Relaxed structures from a DFT study of Ge on Si's site in SiO2 (P3221)

They can include metastable forms and reference structures, such as a clean host or a free molecule. Learned potentials proposed many of the starting structures, and made any amorphous part.

A periodic cell (GeO96Si47, charge -1, net moment 1 μB), relaxed in HSE06:
144
Lattice="-12.2981 4.2602 0 -2.4596 -12.7805 0 7.3788 4.2602 10.8321" pbc="T T T"
Si -6.012 -10.534 0.023
Si -8.527 -6.279 0.013
Ge -13.641 -6.045 0.022
Si -6.091 -1.999 0.01
Si -1.187 -2.014 0.005
Si -8.557 2.289 0.004
O -2.169 -6.008 0.647
O -11.932 -5.936 0.572
O -12.014 2.433 0.612
O -7.09 2.518 0.632
O -4.565 -10.377 0.692
O -7.074 -6 0.655
O -4.648 -1.766 0.681
O -9.581 -1.724 0.659
O -4.619 -6.772 1.131
O -4.62 1.783 1.145
O -9.526 -6.777 1.171
O -12.016 -2.527 1.15
O -7.118 -2.487 1.15
O -2.184 -2.473 1.19
O -9.544 1.777 1.176
O -2.118 -11.343 1.434
Si -11.02 -6.49 1.744
Si -6.065 -6.532 1.79
Si -1.169 -6.534 1.795
Si -3.644 -2.281 1.835
Si -8.566 -2.228 1.804
Si -11.013 2.001 1.794
Si -6.077 2.019 1.781
Si -3.577 -10.896 1.887
O -11.574 -7.864 2.387
O -6.596 -7.916 2.412
O -1.716 -7.899 2.443
O -4.137 -3.691 2.437
O -9.069 -3.612 2.447
O -6.594 0.635 2.422
O -11.503 0.616 2.459
O -1.822 0.583 2.537
O 1.304 -1.124 2.933
O -3.561 -9.7 3.002
O -10.905 -5.417 2.963
O -5.988 -5.444 2.979
O -1.071 -5.417 2.957
O -3.624 -1.215 3.044
O -8.474 -1.104 2.958
O -6.007 3.127 2.951
Si -10.067 4.311 3.526
Si -7.516 -8.524 3.588
Si -2.632 -8.542 3.608
Si -9.986 -4.271 3.599
Si -5.061 -4.295 3.615
Si -0.143 -4.276 3.606
Si -7.51 0.018 3.598
Si -2.707 -0.059 3.693
O -5.994 -3.147 4.243
O -1.087 -3.144 4.249
O -8.427 -7.38 4.254
O -3.554 -7.398 4.273
O -10.916 -3.136 4.262
O -8.408 1.169 4.27
O 1.319 1.159 4.251
O -3.648 1.062 4.356
O -9.031 -4.881 4.748
O -6.56 -0.642 4.717
O -4.094 3.627 4.717
O -9.123 3.681 4.67
O -1.668 -9.116 4.771
O -4.136 -4.905 4.786
O 0.784 -4.898 4.77
O -1.753 -0.677 4.838
Si -8.523 -6.258 5.406
Si -3.629 -6.287 5.439
Si 1.306 -6.277 5.418
Si -1.19 -2.058 5.438
Si -6.067 -2.016 5.393
Si -3.647 2.258 5.432
Si 1.292 2.275 5.406
Si -8.537 2.36 5.352
O -7.086 2.782 5.926
O 2.752 2.498 6.045
O -7.081 -6.014 6.074
O -2.184 -6.028 6.099
O -9.552 -1.762 6.08
O -4.62 -1.788 6.056
O 0.263 -1.794 6.076
O -2.189 2.469 6.078
O -7.094 -2.501 6.532
O 2.771 -2.396 6.529
O -4.645 -6.792 6.586
O 0.285 -6.783 6.558
O -2.185 -2.609 6.577
O 0.294 1.799 6.58
O -4.69 1.871 6.592
O -7.086 6.036 6.555
Si -6.186 2.147 7.107
Si -6.093 -6.525 7.245
Si -1.147 -6.513 7.236
Si -3.63 -2.298 7.229
Si -8.521 -2.248 7.229
Si 1.322 -2.234 7.207
Si -1.16 2.01 7.232
Si 3.762 2.018 7.206
O -6.932 0.792 7.497
O -1.671 -7.879 7.901
O -9.042 -3.633 7.866
O -4.178 -3.647 7.894
O 0.865 -3.624 7.883
O -1.63 0.625 7.892
O 3.248 0.646 7.869
O -4.195 4.878 7.87
O -3.49 -1.14 8.332
O -6.009 -5.429 8.409
O -1.007 -5.389 8.381
O 3.869 -5.394 8.381
O 1.369 -1.105 8.358
O -6.103 3.143 8.374
O -1.097 3.148 8.375
O 3.834 3.145 8.356
Si -7.467 0.087 8.853
Si 2.321 -8.513 9.021
Si -0.065 -4.261 9.04
Si -2.588 -0.016 9.026
Si 2.318 0.009 9.023
Si -5.132 4.251 9.025
Si -0.162 4.276 9.041
Si -5.145 -4.222 9.068
O -6.123 -3.125 9.646
O 1.389 -7.38 9.677
O -1.018 -3.142 9.692
O 3.865 -3.142 9.657
O -6.166 -0.34 9.655
O -3.495 1.146 9.66
O 1.388 1.143 9.686
O -6.072 5.377 9.686
O -1.097 5.41 9.69
O -4.172 -4.864 10.2
O 0.878 -4.884 10.192
O -1.662 -0.648 10.182
O 3.247 -0.641 10.165
O -4.199 3.607 10.17
O 0.773 3.638 10.191
O 5.686 3.619 10.182
Si 3.775 -2.026 10.804
Si -3.641 2.243 10.821

A periodic cell (GeO96Si47), relaxed in HSE06:
144
Lattice="-12.2981 4.2602 0 -2.4596 -12.7805 0 7.3788 4.2602 10.8321" pbc="T T T"
Si -8.51 -6.269 0.01
O -4.601 -10.291 0.637
O -11.857 -5.961 0.61
O -7.05 -6.01 0.633
O -2.167 -6.025 0.615
O -9.553 -1.763 0.648
O -4.632 -1.763 0.642
O -12.008 2.5 0.641
O -7.087 2.511 0.636
O -7.09 -2.497 1.145
O -4.619 1.784 1.147
O -9.473 -6.778 1.202
O -4.608 -6.755 1.16
O -12.011 -2.508 1.152
O -2.172 -2.489 1.152
O -9.546 1.768 1.151
O -2.153 -11.065 1.272
Si -3.635 -10.779 1.835
Si -10.939 -6.517 1.815
Si -6.062 -6.513 1.805
Si -1.171 -6.522 1.784
Si -8.538 -2.252 1.801
Si -3.627 -2.259 1.801
Si -11 2.005 1.797
Si -6.075 2.017 1.791
O -11.532 -7.885 2.42
O -6.587 -7.892 2.447
O -1.689 -7.903 2.431
O -11.516 0.624 2.442
O -6.588 0.635 2.437
O -9.047 -3.63 2.454
O -4.134 -3.641 2.451
O -1.723 0.632 2.468
O -1.095 -5.397 2.94
O -3.581 -9.641 2.977
O -10.882 -5.42 2.995
O -5.998 -5.399 2.968
O -8.454 -1.128 2.954
O -3.566 -1.147 2.968
O 1.369 -1.133 2.953
O -6.003 3.134 2.951
Si -7.524 -8.515 3.602
Si -2.617 -8.513 3.602
Si -9.962 -4.259 3.622
Si -5.067 -4.257 3.614
Si -0.155 -4.265 3.594
Si -7.516 0.01 3.598
Si -2.64 -0.009 3.625
Si -9.996 4.272 3.589
O -3.531 -7.358 4.242
O -1.084 -3.125 4.246
O -8.451 1.147 4.248
O -8.46 -7.378 4.25
O -10.908 -3.129 4.266
O -6.003 -3.118 4.255
O -3.577 1.12 4.282
O 1.371 1.143 4.251
O -9.052 3.651 4.738
O -1.681 -9.141 4.756
O -9.018 -4.869 4.777
O -4.141 -4.876 4.782
O 0.775 -4.894 4.751
O -6.578 -0.614 4.752
O -1.691 -0.632 4.769
O -4.135 3.634 4.76
Si -8.527 -6.263 5.413
Si -3.613 -6.257 5.415
Si 1.301 -6.261 5.413
Si -6.074 -1.993 5.41
Si -1.157 -2.008 5.407
Si -8.535 2.277 5.394
Si -3.631 2.257 5.423
Si 1.295 2.262 5.408
O -7.084 2.54 6.039
O -7.072 -6.043 6.06
O -2.165 -6.009 6.07
O -4.622 -1.766 6.065
O 0.295 -1.755 6.051
O -9.551 -1.74 6.069
O -2.177 2.488 6.07
O 2.747 2.503 6.058
O -4.616 -6.793 6.559
O 0.293 -6.759 6.568
O -7.091 -2.474 6.564
O -2.157 -2.509 6.567
O 2.757 -2.477 6.554
O -4.639 1.78 6.586
O 0.287 1.768 6.566
O -7.086 6.03 6.562
Si -6.067 -6.553 7.21
Si -1.155 -6.511 7.222
Si -3.609 -2.27 7.214
Si -8.54 -2.243 7.221
Si 1.306 -2.241 7.209
Si -6.101 2.025 7.207
Si -1.162 2.002 7.225
Si 3.76 2.011 7.212
O -4.113 -3.661 7.848
O -6.65 0.644 7.821
O -1.676 -7.888 7.868
O -9.053 -3.627 7.86
O 0.793 -3.621 7.858
O -1.667 0.622 7.882
O 3.249 0.633 7.867
O -4.139 4.855 7.857
O -5.978 -5.44 8.369
O -1.065 -5.393 8.38
O 3.827 -5.395 8.394
O -3.533 -1.154 8.377
O 1.378 -1.122 8.368
O -6.032 3.126 8.384
O -1.085 3.13 8.377
O 3.836 3.133 8.367
Si 2.315 -8.515 9.017
Si -5.065 -4.276 8.995
Si -0.128 -4.254 9.021
Si -2.602 -0.015 9.033
Si 2.305 0.02 9.021
Si -7.574 0.053 9.002
Si -5.077 4.251 9.024
Si -0.154 4.272 9.024
O -6.055 -3.137 9.558
O 3.774 -3.061 9.617
O 1.364 1.164 9.649
O 1.381 -7.38 9.67
O -1.066 -3.127 9.683
O -3.541 1.121 9.675
O -6 5.398 9.67
O -1.089 5.417 9.662
O -4.152 -4.865 10.19
O 0.819 -4.875 10.17
O -1.674 -0.639 10.195
O 3.221 -0.586 10.203
O -6.635 -0.469 10.206
O -4.144 3.621 10.177
O 5.706 3.637 10.172
O 0.774 3.654 10.189
Si 1.319 -6.257 10.824
Ge -6.063 -1.968 10.828
Si 3.747 -1.979 10.816
Si -3.623 2.245 10.828
Si 1.294 2.269 10.823
Si 6.217 2.259 10.826
Si -1.164 6.532 10.826
